Relaxed point defects in AsPB2 (I-42d)

Each is one defect in a periodic cell, named by the atoms that it adds and removes. Nearby atoms may have rearranged, and its site needn't be the most stable one. Unless it was free, the lattice is the bulk crystal's, which may come from another functional.

One interstitial As atom (As21B40P20, charge +1), loosely relaxed in r2SCAN:
81
Lattice="4.6596 0 9.3048 -9.3191 4.6596 0 -4.6596 -9.3191 0" pbc="T T T"
As -4.655 -4.665 0.002
As -9.321 -4.601 0.04
P -11.656 -2.336 0.005
B -10.574 -5.814 1.146
B -5.937 -5.791 1.148
B -5.913 -1.174 1.139
B -1.247 -1.164 1.148
B -8.061 1.102 1.095
B -3.418 1.172 1.121
B -12.752 -3.514 1.169
B -3.408 -3.493 1.156
B -8.089 -3.442 1.184
B -10.581 -1.167 1.156
As -9.334 2.213 2.218
As -4.665 -6.934 2.282
P -11.664 -4.691 2.316
P -2.335 -4.661 2.312
P -7.009 -4.617 2.312
As -9.346 -2.312 2.346
As -4.658 -2.332 2.307
P -6.979 -0.034 2.292
P -2.356 0 2.281
As -4.652 2.335 2.289
B -1.391 1.298 3.329
B -8.005 3.26 3.267
B -5.71 0.957 3.415
B -3.519 -5.71 3.482
B -8.242 -5.637 3.451
B -10.554 -3.573 3.509
B -5.837 -3.565 3.482
B -1.155 -3.618 3.473
B -8.153 -1.074 3.491
B -3.462 -1.103 3.473
As -7.13 -6.838 4.623
P -9.363 -4.61 4.641
P -4.678 -4.641 4.638
As -2.333 -2.376 4.611
As -6.993 -2.324 4.649
P -4.605 -0.051 4.625
P -9.302 -0.002 4.648
As -6.791 2.14 4.6
As -2.339 -6.922 4.654
P 0.659 -1.051 4.945
As -0.375 0.713 4.879
B -5.771 -5.765 5.825
B -1.071 -5.8 5.823
B -8.266 -3.47 5.813
B -3.59 -3.508 5.805
B 1.099 -3.536 5.824
B -1.11 -1.316 5.845
B -5.721 -1.176 5.801
B -3.607 1.187 5.782
B -5.719 3.492 5.789
B -3.538 -7.868 6.021
P -0.009 -6.98 6.978
As -7.015 -4.624 6.984
As -2.33 -4.647 6.984
P -0.001 -2.398 7.047
P -4.654 -2.34 6.956
As -6.97 -0.028 6.984
As 2.304 0.008 6.956
As -2.33 0.051 6.954
P -4.663 2.338 6.975
P -4.673 -6.82 7.103
B -1.173 -8.058 8.138
B -5.831 -3.39 8.147
B -8.16 -1.264 8.15
B -3.483 -1.27 8.099
B 1.151 -1.249 8.146
B -5.827 1.255 8.133
B -1.162 1.295 8.147
B -3.502 3.414 8.138
B -3.496 -5.813 8.222
B -1.181 -3.433 8.174
P -2.332 -6.973 9.294
P -2.332 -2.326 9.294
P 2.326 -2.326 9.294
As -4.654 -0.029 9.26
As -0.013 0.01 9.286
As 4.647 0.003 9.293
P -2.342 2.334 9.295

One interstitial As atom (As21B40P20, charge -1), loosely relaxed in r2SCAN:
81
Lattice="4.6596 0 9.3048 -9.3191 4.6596 0 -4.6596 -9.3191 0" pbc="T T T"
As -4.714 -4.693 0.003
As -9.341 -4.608 0
As -12.957 -5.045 0.299
As -1.005 0.376 0.322
B -5.967 -5.844 1.137
B -10.502 -1.101 1.149
B -8.017 1.18 1.129
B -10.525 -5.823 1.173
B -3.47 -3.559 1.154
B -8.062 -3.486 1.165
B -5.918 -1.175 1.161
B -3.472 1.161 1.169
B -12.406 -3.361 1.252
B -1.582 -1.301 1.255
As -9.313 2.39 2.248
As -4.658 -7.047 2.25
P -6.995 -4.672 2.322
P -2.315 -4.661 2.301
As -4.688 -2.352 2.332
As -9.289 -2.311 2.335
P -6.98 0.009 2.321
As -4.663 2.329 2.348
P -11.506 -4.62 2.418
P -2.487 -0.042 2.408
B -3.478 -5.75 3.443
B -8.146 -5.742 3.501
B -5.838 -3.603 3.489
B -1.157 -3.567 3.455
B -8.142 -1.063 3.493
B 1.183 -1.038 3.475
B -1.206 1.034 3.456
B -5.84 1.082 3.504
B -10.388 -3.571 3.569
B -3.6 -1.088 3.563
As -2.316 -6.99 4.639
P -4.621 -4.676 4.603
P -0.006 -4.651 4.636
As -2.336 -2.333 4.629
P -0.024 -0.001 4.608
As -2.318 2.315 4.635
P -9.268 -4.662 4.695
As -6.992 -2.333 4.667
P -4.708 0.003 4.696
As -6.996 2.34 4.656
B -3.618 -8.155 5.746
B -5.685 -5.831 5.747
B -1.072 -5.824 5.819
B -3.582 -3.491 5.792
B 1.065 -3.495 5.813
B -5.767 -1.161 5.847
B -1.085 -1.177 5.782
B -3.593 1.166 5.821
B -5.722 3.502 5.827
B -8.224 -3.51 5.857
P -4.65 -6.994 6.934
As -6.884 -4.657 6.908
As 2.258 -0.012 6.895
P -0.015 -7.015 7.005
As -2.342 -4.651 6.965
P -4.638 -2.319 6.963
P -0.023 -2.344 6.957
As -7.01 -0.001 6.998
As -2.312 -0.014 6.953
P -4.632 2.349 6.996
B -1.429 -7.949 7.99
B -3.219 3.274 7.972
B -3.59 -5.836 8.113
B -5.803 -3.364 8.129
B -1.183 -3.412 8.135
B 1.155 -1.302 8.114
B -3.476 -1.248 8.129
B -1.07 1.164 8.104
B -8.174 -1.261 8.173
B -5.813 1.258 8.161
P -2.483 -6.9 9.26
P 2.243 -2.422 9.29
P -2.329 -2.331 9.299
P -6.895 -2.242 9.296
As 0.027 -0.059 9.292
As -4.602 0.029 9.296
P -2.171 2.225 9.25

One interstitial As atom (As21B40P20, charge -3), loosely relaxed in r2SCAN:
81
Lattice="4.6596 0 9.3048 -9.3191 4.6596 0 -4.6596 -9.3191 0" pbc="T T T"
P -7.003 -6.994 0.008
As -0.016 0.01 0.007
B -3.103 -3.832 0.855
B -6.121 -1.009 1.029
B -10.583 -5.824 1.146
B -5.898 -5.836 1.146
B -12.72 -3.492 1.145
B -8.026 -3.507 1.136
As -4.223 -2.27 1.088
B -10.539 -1.214 1.132
B -1.284 -1.192 1.135
B -3.437 1.162 1.147
B -8.107 1.204 1.157
As -4.646 -6.994 2.309
P -11.65 -4.662 2.308
P -6.954 -4.654 2.305
P -2.27 -4.716 2.287
As -9.286 -2.36 2.293
As -0.032 -2.311 2.312
P -2.373 -0.037 2.303
P -7.046 0.053 2.316
As -4.673 2.325 2.312
As -5.113 -1.937 3.055
B -8.141 -5.734 3.449
B -1.17 1.057 3.441
B -3.492 -5.711 3.458
B -10.481 -3.599 3.458
B -1.186 -3.59 3.47
B -8.182 -1.066 3.487
B 1.159 -1.067 3.478
B -5.841 1.082 3.487
B -5.962 -3.671 3.635
B -3.418 -0.939 3.684
As -6.954 -6.984 4.615
As -2.331 -6.988 4.624
P -9.324 -4.688 4.612
P -4.661 -4.664 4.648
P -0.022 -4.664 4.64
P -0.003 0.002 4.629
As -6.996 2.328 4.648
As -7.114 -2.361 4.748
As -2.315 -2.325 4.677
P -4.643 0.098 4.735
B -3.593 -8.146 5.792
B -5.721 -5.827 5.798
B -1.096 -5.835 5.801
B -8.345 -3.553 5.844
B -3.595 -3.496 5.809
B 1.065 -3.51 5.804
B -5.761 -1.16 5.803
B -1.055 -1.172 5.817
B -3.537 1.241 5.822
B -5.73 3.485 5.783
P -4.679 -2.335 6.946
As 2.335 0.002 6.945
P -4.598 2.363 6.945
P -4.658 -6.982 6.955
P -0.045 -7.045 6.957
As -6.994 -4.665 6.964
As -2.336 -4.661 6.972
P 0.018 -2.34 6.97
As -6.988 -0.018 6.961
As -2.317 0.018 6.965
B -5.712 1.235 8.022
B -1.201 -8.067 8.149
B -3.497 -5.919 8.133
B -5.821 -3.42 8.116
B -1.141 -3.417 8.14
B -8.153 -1.36 8.053
B -3.503 -1.273 8.097
B 1.196 -1.277 8.104
B -1.192 1.316 8.108
B -3.502 3.438 8.15
As 0.044 -4.798 9.211
P 2.498 -2.402 9.165
As -0.036 0.064 9.242
As -4.652 -4.667 9.295
P -6.978 -2.36 9.273
P -2.341 -2.321 9.259
As -4.633 -0.016 9.272
P -2.347 2.351 9.297

One interstitial As atom (As21B40P20, charge -2, atomic moments summing to 0.4 μB), loosely relaxed in r2SCAN:
81
Lattice="4.6596 0 9.3048 -9.3191 4.6596 0 -4.6596 -9.3191 0" pbc="T T T"
As -4.673 -9.309 0.002
P -7.004 -6.994 0.005
B -3.12 -3.819 0.867
B -6.102 -1.019 1.026
B -10.582 -5.822 1.148
B -5.897 -5.836 1.148
B -12.722 -3.492 1.146
B -8.032 -3.503 1.138
As -4.219 -2.243 1.085
B -10.536 -1.21 1.136
B -1.276 -1.191 1.136
B -3.439 1.162 1.146
B -8.106 1.202 1.157
As -4.65 -6.997 2.309
P -11.652 -4.663 2.308
P -6.956 -4.655 2.304
P -2.276 -4.715 2.29
As -9.29 -2.358 2.294
As -0.028 -2.312 2.31
P -7.041 0.048 2.314
P -2.379 -0.045 2.3
As -4.671 2.328 2.311
As -5.113 -1.942 3.057
B -1.174 1.057 3.444
B -8.144 -5.736 3.451
B -3.497 -5.722 3.459
B -10.483 -3.594 3.462
B -1.182 -3.583 3.471
B -8.184 -1.073 3.486
B 1.156 -1.072 3.478
B -5.836 1.088 3.489
B -5.95 -3.665 3.638
B -3.431 -0.96 3.685
As -6.961 -6.985 4.612
As -2.333 -6.989 4.624
P -9.324 -4.685 4.615
P -0.02 -4.663 4.639
P -0.005 -0.001 4.63
As -6.998 2.329 4.644
P -4.658 -4.669 4.653
As -7.114 -2.359 4.745
As -2.313 -2.33 4.678
P -4.646 0.096 4.736
B -3.594 -8.146 5.791
B -5.726 -5.828 5.799
B -1.094 -5.836 5.801
B -8.337 -3.549 5.846
B -3.589 -3.499 5.811
B 1.068 -3.508 5.802
B -5.76 -1.162 5.81
B -1.054 -1.172 5.82
B -3.543 1.24 5.822
B -5.732 3.487 5.786
P -4.674 -2.334 6.948
As 2.334 0.002 6.942
P -4.602 2.364 6.944
P -4.661 -6.979 6.954
P -0.041 -7.04 6.959
As -6.994 -4.667 6.964
As -2.332 -4.665 6.971
P 0.02 -2.339 6.969
As -6.988 -0.018 6.959
As -2.321 0.016 6.96
B -5.711 1.232 8.027
B -1.2 -8.066 8.148
B -3.497 -5.919 8.131
B -5.819 -3.42 8.119
B -1.137 -3.419 8.14
B -8.149 -1.355 8.057
B -3.503 -1.273 8.096
B 1.197 -1.275 8.102
B -1.196 1.319 8.103
B -3.504 3.437 8.149
As 0.045 -4.793 9.211
P 2.498 -2.399 9.163
As -0.033 0.073 9.228
As -4.65 -4.668 9.293
P -6.977 -2.358 9.273
P -2.343 -2.326 9.253
As -4.631 -0.017 9.271
P -2.349 2.353 9.293

One interstitial B atom (As20B41P20, charge +3), loosely relaxed in r2SCAN:
81
Lattice="4.6596 0 9.3048 -9.3191 4.6596 0 -4.6596 -9.3191 0" pbc="T T T"
P -7.006 -6.991 0.008
As -9.318 -4.674 0.002
As -4.69 -4.687 0.003
P -6.987 -2.355 0
P -2.567 -2.355 0.004
As -9.271 -0.089 0.028
As -4.687 0 0.011
B -9.954 2.606 0.201
B -8 1.093 1.146
B -10.566 -5.834 1.166
B -5.925 -5.837 1.178
B -3.456 -3.55 1.212
B -12.712 -3.511 1.194
B -8.062 -3.51 1.168
B -10.576 -1.197 1.185
B -5.913 -1.188 1.166
B -3.431 1.168 1.156
B -1.396 -1.104 1.251
As -4.67 -7.005 2.322
P -11.636 -4.676 2.325
P -7 -4.665 2.341
P -2.333 -4.698 2.335
As -9.309 -2.356 2.334
As -9.277 2.237 2.346
As -4.665 2.326 2.335
As -4.689 -2.343 2.351
P -6.962 -0.032 2.354
P -2.396 0.046 2.385
B -3.498 -5.764 3.493
B -8.155 -5.743 3.495
B -10.479 -3.589 3.5
B -5.826 -3.594 3.514
B -1.184 -3.613 3.504
B -8.148 -1.088 3.504
B -3.516 -1.109 3.506
B 1.172 -1.065 3.481
B -5.812 1.062 3.5
B -1.159 1.084 3.505
P -9.317 -4.668 4.649
P -0.012 -0.015 4.644
As -6.99 2.311 4.647
As -6.984 -6.986 4.65
As -2.332 -7.006 4.653
P -4.66 -4.68 4.651
As -6.997 -2.32 4.684
As -2.338 -2.345 4.657
P -9.309 -0.026 4.665
P -4.657 -0.014 4.656
B -3.585 -8.166 5.808
B -5.723 -5.846 5.812
B -1.085 -5.834 5.821
B -8.237 -3.502 5.826
B -3.58 -3.518 5.811
B 1.092 -3.487 5.84
B -1.087 -1.177 5.804
B -3.564 1.142 5.795
B -5.741 3.497 5.807
B -5.705 -1.155 5.851
P -4.608 2.338 6.909
P -4.657 -7.003 6.974
As -2.338 -4.677 6.977
As -6.956 -4.648 6.968
P -4.644 -2.352 6.976
P -9.315 -2.329 6.969
P -0.03 -2.341 6.967
As -6.989 -0.004 7.006
As -2.327 -0.015 6.973
As 2.324 -0.007 6.963
B -1.196 -8.053 8.127
B -3.498 -5.925 8.14
B -5.805 -3.412 8.146
B -1.171 -3.424 8.141
B -3.474 -1.291 8.126
B 1.112 -1.223 8.111
B -1.157 1.239 8.127
B -3.433 3.371 8.091
B -8.146 -1.255 8.168
B -5.655 1.392 8.295
As -9.289 -4.622 9.229
P -6.986 -2.354 9.301
P -2.299 2.303 9.292

One interstitial B atom (As20B41P20, charge +1), loosely relaxed in r2SCAN:
81
Lattice="4.6596 0 9.3048 -9.3191 4.6596 0 -4.6596 -9.3191 0" pbc="T T T"
As -13.972 -4.651 0.001
P -2.275 -2.267 0.043
As -4.654 -0.01 0.009
As -9.191 0.056 0.025
P -6.955 2.354 0.009
B -1.822 -4.134 0.546
B -3.424 -3.582 1.099
B -10.675 -1.141 1.073
B -10.559 -5.805 1.174
B -5.95 -5.843 1.156
B -12.735 -3.505 1.163
B -8.08 -3.482 1.156
B -5.902 -1.177 1.162
B -1.223 -1.125 1.2
B -7.997 1.21 1.208
B -3.409 1.157 1.168
As -4.676 -6.997 2.312
P -11.645 -4.651 2.325
P -7 -4.66 2.315
As -9.324 -2.284 2.308
As -4.624 -2.336 2.323
P -6.953 0.001 2.346
P -2.322 0.018 2.344
As -4.654 2.332 2.328
P -2.288 -4.62 2.414
As 0.022 -2.311 2.355
B -3.517 -5.752 3.475
B -8.156 -5.736 3.49
B -10.488 -3.568 3.476
B -5.818 -3.599 3.465
B -1.142 -3.55 3.549
B -8.149 -1.058 3.489
B -3.478 -1.068 3.5
B 1.181 -1.059 3.512
B -5.808 1.081 3.506
B -1.167 1.082 3.508
As -2.33 -6.99 4.646
P -9.318 -4.662 4.64
P -4.661 -4.663 4.638
As -6.986 -2.345 4.628
As -2.328 -2.311 4.683
P -9.306 0.002 4.666
P -4.653 -0.002 4.658
P 0.003 0.006 4.663
As -6.982 2.327 4.663
As -2.338 2.33 4.662
B -3.589 -8.152 5.824
B -5.737 -5.834 5.808
B -1.086 -5.826 5.806
B -8.246 -3.504 5.801
B -3.593 -3.5 5.81
B 1.075 -3.494 5.819
B -5.742 -1.181 5.795
B -1.072 -1.156 5.838
B -3.592 1.159 5.837
B -5.737 3.487 5.826
As -7.006 -0.033 6.948
P -4.66 -6.989 6.978
As -6.993 -4.673 6.959
As -2.343 -4.668 6.964
P -9.336 -2.348 6.953
P -4.679 -2.346 6.966
P -0.004 -2.347 6.983
As -2.325 0.01 6.991
As 2.332 -0.01 6.981
P -4.654 2.326 7.006
B -1.173 -8.075 8.139
B -3.501 -5.916 8.143
B -5.841 -3.427 8.128
B -1.191 -3.415 8.126
B -8.189 -1.28 8.115
B -3.497 -1.284 8.122
B 1.153 -1.276 8.14
B -5.865 1.195 8.142
B -1.158 1.255 8.153
B -3.487 3.407 8.157
P -2.343 -7.007 9.297
As -4.66 -4.654 9.301
As -0.059 -4.7 9.277
P -7.03 -2.37 9.266
P -2.328 -2.337 9.304

P in place of one B atom (As20B39P21, charge +2), loosely relaxed in r2SCAN:
80
Lattice="4.6596 0 9.3048 -9.3191 4.6596 0 -4.6596 -9.3191 0" pbc="T T T"
As -9.306 -4.656 0.002
P -6.978 2.317 0
B -5.943 -5.799 1.138
B -10.543 -5.852 1.155
P -12.726 -3.498 1.158
B -8.065 -3.486 1.157
B -3.416 -3.498 1.163
B -5.912 -1.166 1.163
B -1.278 -1.197 1.183
B -10.548 -1.138 1.171
B -8.054 1.162 1.166
B -3.403 1.154 1.155
P -2.329 -4.65 2.318
P -6.998 -4.644 2.327
As -9.307 -2.329 2.322
As -4.66 -2.331 2.321
P -6.982 -0.006 2.324
P -2.338 -0.008 2.323
As -9.313 2.311 2.322
As -4.638 2.308 2.331
As -4.773 -6.889 2.428
P -11.546 -4.78 2.437
B -8.15 -5.737 3.488
B -3.477 -5.713 3.511
B -10.456 -3.575 3.515
B -5.823 -3.579 3.489
B -1.165 -3.586 3.491
B -8.153 -1.074 3.49
B -3.497 -1.086 3.488
B 1.145 -1.106 3.515
B -5.82 1.066 3.489
B -1.189 1.05 3.512
As -6.985 -2.329 4.649
As -2.325 -2.332 4.646
P -9.318 -0.003 4.645
P -4.652 -0.008 4.644
As -2.328 -6.994 4.658
P -9.298 -4.665 4.663
P -4.657 -4.644 4.66
P 0.001 -0.005 4.662
As -6.978 2.308 4.663
As -2.338 2.331 4.668
B -3.59 -8.15 5.813
B -5.73 -5.824 5.817
B -1.079 -5.822 5.811
B -8.233 -3.493 5.816
B -3.571 -3.491 5.814
B 1.064 -3.496 5.814
B -5.731 -1.167 5.808
B -1.08 -1.173 5.815
B -3.584 1.149 5.815
B -5.731 3.491 5.814
P -4.659 -6.99 6.977
As -6.981 -4.656 6.97
As -2.327 -4.66 6.974
P -9.315 -2.33 6.959
P -4.635 -2.322 6.959
P -0.001 -2.332 6.976
As -6.977 0.015 6.957
As -2.322 -0.004 6.975
As 2.315 -0.011 6.959
P -4.655 2.313 6.964
B -1.191 -8.046 8.11
B -3.498 -5.911 8.135
B -5.792 -3.412 8.114
B -1.17 -3.405 8.137
B -3.486 -1.254 8.139
B 1.16 -1.258 8.14
B -8.173 -1.227 8.113
B -1.161 1.25 8.138
B -5.822 1.253 8.142
B -3.47 3.379 8.118
P -6.885 -2.211 9.184
As 4.547 -0.108 9.191
P -2.341 -6.991 9.296
As -0.002 -4.65 9.299
P -2.322 -2.327 9.299
P 2.318 -2.346 9.296
As -4.636 0.013 9.295
As 0 -0.007 9.301

As in place of one B atom (As21B39P20, charge +2), loosely relaxed in r2SCAN:
80
Lattice="4.6596 0 9.3048 -9.3191 4.6596 0 -4.6596 -9.3191 0" pbc="T T T"
As -9.307 -4.653 0.005
P -6.975 2.319 0.001
B -5.956 -5.791 1.141
B -10.531 -5.862 1.163
As -12.73 -3.498 1.158
B -8.069 -3.48 1.158
B -3.422 -3.503 1.162
B -5.911 -1.166 1.163
B -1.287 -1.209 1.18
B -10.54 -1.124 1.165
B -3.399 1.149 1.153
B -8.047 1.165 1.166
P -7.005 -4.635 2.327
P -2.332 -4.65 2.315
As -9.312 -2.328 2.321
As -4.661 -2.333 2.32
P -6.98 -0.007 2.324
P -2.337 -0.012 2.32
As -9.311 2.309 2.319
As -4.627 2.299 2.332
As -4.81 -6.855 2.463
P -11.513 -4.82 2.477
B -8.149 -5.737 3.492
B -3.481 -5.703 3.52
B -10.446 -3.58 3.528
B -5.825 -3.577 3.491
B -1.164 -3.587 3.488
B -8.154 -1.074 3.489
B -3.496 -1.088 3.484
B 1.148 -1.117 3.523
B -5.817 1.062 3.489
B -1.197 1.051 3.519
As -2.322 -2.333 4.642
P -9.319 -0.005 4.643
P -4.648 -0.011 4.641
As -2.332 -6.996 4.657
P -9.29 -4.665 4.673
P -4.657 -4.635 4.668
As -6.986 -2.328 4.651
P 0 -0.005 4.66
As -6.977 2.3 4.668
As -2.342 2.331 4.677
B -3.596 -8.15 5.81
B -5.73 -5.82 5.823
B -1.081 -5.824 5.809
B -8.227 -3.493 5.821
B -3.565 -3.485 5.814
B 1.062 -3.497 5.812
B -5.728 -1.166 5.805
B -1.08 -1.173 5.813
B -3.587 1.145 5.816
B -5.731 3.489 5.816
As -6.978 0.02 6.948
P -4.66 -6.988 6.978
As -6.98 -4.652 6.977
As -2.326 -4.661 6.975
P -9.316 -2.331 6.958
P -4.625 -2.318 6.954
P -0.003 -2.334 6.974
As -2.319 -0.002 6.975
As 2.306 -0.011 6.951
P -4.655 2.307 6.961
B -1.201 -8.048 8.099
B -3.5 -5.91 8.137
B -5.78 -3.404 8.106
B -1.171 -3.406 8.137
B -3.481 -1.25 8.139
B 1.157 -1.261 8.139
B -8.172 -1.218 8.101
B -5.823 1.253 8.141
B -1.158 1.251 8.139
B -3.472 3.372 8.113
P -6.853 -2.169 9.146
As 4.51 -0.139 9.159
P -2.341 -6.992 9.296
As -0.005 -4.654 9.3
P 2.309 -2.355 9.296
P -2.322 -2.326 9.3
As -4.626 0.022 9.295
As 0.001 -0.008 9.301

As in place of one B atom (As21B39P20, charge +1, atomic moments summing to 0.4 μB), loosely relaxed in r2SCAN:
80
Lattice="4.6596 0 9.3048 -9.3191 4.6596 0 -4.6596 -9.3191 0" pbc="T T T"
As -9.304 -4.655 -0.001
B -5.965 -5.789 1.149
B -10.524 -5.859 1.161
As -12.741 -3.488 1.157
B -8.075 -3.474 1.161
B -3.431 -3.51 1.163
B -5.913 -1.167 1.162
B -1.29 -1.217 1.175
B -10.537 -1.118 1.164
B -3.394 1.141 1.153
B -8.039 1.175 1.165
P -2.331 -4.653 2.318
P -7.013 -4.635 2.325
As -9.318 -2.32 2.323
As -4.664 -2.335 2.322
P -6.979 -0.004 2.324
P -2.329 -0.018 2.32
As -9.305 2.318 2.32
As -4.626 2.297 2.327
As -4.844 -6.823 2.503
P -11.489 -4.826 2.482
B -8.154 -5.738 3.493
B -3.485 -5.697 3.525
B -10.441 -3.579 3.53
B -5.827 -3.582 3.49
B -1.159 -3.585 3.482
B -8.152 -1.075 3.489
B -3.496 -1.091 3.481
B 1.156 -1.111 3.522
B -5.818 1.065 3.49
B -1.209 1.054 3.525
As -6.982 -2.33 4.65
As -2.315 -2.332 4.636
P -9.317 -0.003 4.643
P -4.653 -0.018 4.638
As -2.329 -6.993 4.653
P -9.29 -4.663 4.676
P -4.653 -4.633 4.67
P -0.003 -0.002 4.652
As -6.982 2.304 4.667
As -2.35 2.326 4.679
B -3.6 -8.149 5.804
B -5.732 -5.821 5.817
B -1.074 -5.828 5.809
B -8.221 -3.497 5.827
B -3.56 -3.48 5.81
B 1.063 -3.495 5.813
B -5.731 -1.169 5.808
B -1.079 -1.169 5.811
B -3.599 1.143 5.814
B -5.734 3.49 5.817
P -4.66 -6.986 6.976
As -6.971 -4.658 6.985
As -2.323 -4.663 6.973
P -9.313 -2.336 6.965
P -4.62 -2.32 6.953
P -0.005 -2.334 6.973
As -6.983 0.019 6.951
As -2.322 -0.001 6.974
As 2.302 -0.007 6.95
P -4.658 2.305 6.962
B -1.202 -8.056 8.098
B -3.493 -5.912 8.137
B -5.769 -3.403 8.101
B -1.17 -3.409 8.14
B 1.155 -1.263 8.139
B -8.164 -1.222 8.103
B -3.486 -1.245 8.142
B -5.829 1.255 8.145
B -1.16 1.253 8.138
B -3.474 3.366 8.107
P -6.818 -2.157 9.129
As -4.83 4.488 9.134
P -2.335 -6.997 9.297
As -0.008 -4.668 9.301
P 2.302 -2.36 9.302
P -2.325 -2.325 9.299
As -4.625 0.03 9.301
As -0.001 -0.009 9.299
P -2.308 2.328 9.304

B in place of one P atom (As40B81P39, charge -2), relaxed in r2SCAN:
160
Lattice="9.3191 4.6596 -9.3048 4.6596 -9.3191 -9.3048 -4.6596 9.3191 -9.3048" pbc="T T T"
B 8.252 5.637 -24.334
As 7.022 6.953 -23.276
As 7.024 2.361 -23.246
B 8.342 3.59 -22.19
B 5.745 1.177 -22.109
B 10.396 1.177 -22.1
B 5.748 5.826 -22.097
P 9.31 2.363 -20.966
As 7.021 4.648 -20.966
As 6.989 0.007 -20.937
As 11.642 0.006 -20.937
P 4.664 2.332 -20.937
P 4.666 6.984 -20.939
B 10.487 -1.255 -19.77
B 3.496 1.259 -19.771
B 8.162 1.269 -19.786
B 5.835 3.416 -19.785
B 3.497 5.915 -19.773
B 8.151 5.914 -19.783
B 5.824 8.066 -19.773
P 11.651 -2.331 -18.602
As -0.001 0 -18.598
As 4.652 -0.001 -18.602
As 9.317 0.007 -18.615
P 2.325 2.327 -18.603
P 6.989 2.333 -18.615
As 4.662 4.656 -18.613
P 6.991 6.985 -18.614
As 4.662 9.322 -18.604
B 8.067 3.497 -17.451
B 10.588 -3.504 -17.432
B 3.39 -1.156 -17.432
B 8.069 -1.165 -17.446
B 1.255 1.168 -17.435
B 5.914 1.168 -17.448
B 10.578 1.162 -17.447
B 3.406 3.495 -17.447
B 1.256 5.821 -17.446
B 5.913 5.825 -17.449
B 3.403 8.156 -17.446
B 5.903 10.494 -17.434
B 3.404 12.81 -17.435
P 11.683 -4.652 -16.251
As 4.651 -2.329 -16.279
As 9.325 -2.331 -16.28
P 2.295 -0.008 -16.251
P 6.988 0 -16.284
As -0.012 2.298 -16.25
As 4.652 2.324 -16.279
As 9.32 2.33 -16.285
P 2.325 4.653 -16.279
P 6.987 4.657 -16.285
As 4.658 6.988 -16.283
P 2.333 9.325 -16.279
As 4.67 11.681 -16.25
B 10.497 -5.737 -15.118
B 3.482 -3.574 -15.11
B 8.158 -3.586 -15.119
B 5.821 -1.074 -15.118
B 10.496 -1.087 -15.11
B 3.482 1.077 -15.118
B 8.158 1.073 -15.12
B 1.166 3.571 -15.121
B 5.821 3.582 -15.122
B 3.493 5.733 -15.122
B 8.152 5.735 -15.121
B 1.166 8.245 -15.121
B 5.82 8.246 -15.119
B 3.493 10.407 -15.122
B 1.066 -0.976 -15.027
P 4.652 -4.654 -13.956
P 9.329 -4.659 -13.955
As 2.296 -2.294 -13.97
As 6.989 -2.33 -13.956
B -0.001 -0.001 -13.957
P 4.648 -0.001 -13.955
P 9.325 -0.006 -13.957
As 6.987 2.327 -13.957
P 0 4.648 -13.957
P 4.653 4.653 -13.955
P 9.318 4.659 -13.956
As 2.329 6.989 -13.956
As 6.986 6.99 -13.955
P 0.004 9.325 -13.955
P 4.658 9.329 -13.957
As 2.293 2.297 -13.941
B 0.976 1.067 -12.886
B 3.581 -5.823 -12.791
B 8.246 -5.821 -12.794
B 5.733 -3.494 -12.792
B 3.571 -1.167 -12.792
B 8.246 -1.167 -12.792
B 5.733 1.161 -12.795
B 10.396 1.162 -12.792
B -1.077 3.481 -12.795
B 3.573 3.482 -12.804
B 8.243 3.492 -12.793
B 1.073 5.821 -12.795
B 5.732 5.821 -12.795
B -1.074 8.157 -12.795
B 3.585 8.157 -12.795
As 2.297 0.011 -11.662
P 0.008 2.295 -11.662
P 4.657 -6.989 -11.628
As 6.987 -4.659 -11.628
P 4.652 -2.326 -11.633
As 6.99 -0.002 -11.628
P 4.654 2.327 -11.632
P 9.321 2.328 -11.629
As -2.324 4.653 -11.633
As 2.328 4.652 -11.632
As 6.988 4.658 -11.628
P 0 6.989 -11.63
P 4.658 6.99 -11.629
As -2.33 9.32 -11.628
B 5.825 -5.914 -10.465
B 3.495 -3.408 -10.467
B 1.169 -1.255 -10.479
B 5.822 -1.256 -10.468
B 3.484 1.243 -10.479
B 8.153 1.253 -10.465
B 1.156 3.39 -10.482
B 5.823 3.4 -10.467
B -1.168 5.914 -10.465
B 3.493 5.909 -10.467
B 8.155 5.91 -10.463
B -3.496 8.067 -10.464
B 1.165 8.069 -10.467
As 4.655 -4.663 -9.299
P 2.327 -2.326 -9.309
P 6.989 -2.331 -9.304
As 0 0 -9.315
As 4.656 0.003 -9.309
P 2.328 2.326 -9.31
P 6.992 2.332 -9.298
As 0.001 4.654 -9.31
As 4.665 4.661 -9.298
P -2.333 6.99 -9.297
P 2.329 6.989 -9.303
B 3.416 -5.836 -8.129
B 3.406 -1.166 -8.144
B 1.251 1.163 -8.145
B 5.912 1.163 -8.141
B -1.26 3.497 -8.143
B 3.404 3.491 -8.144
B 1.25 5.825 -8.141
P 2.332 -4.665 -6.976
As 4.66 -2.329 -6.979
P 2.33 0.002 -6.98
As -0.002 2.33 -6.979
As 4.665 2.336 -6.973
P -2.333 4.664 -6.976
P 2.329 4.66 -6.978
B 3.498 -3.587 -5.815
B 1.166 -1.076 -5.816
B 3.497 1.078 -5.817
B 1.161 3.586 -5.814
As 2.331 -2.331 -4.651
As 2.33 2.332 -4.652
B 1.075 1.166 -3.488
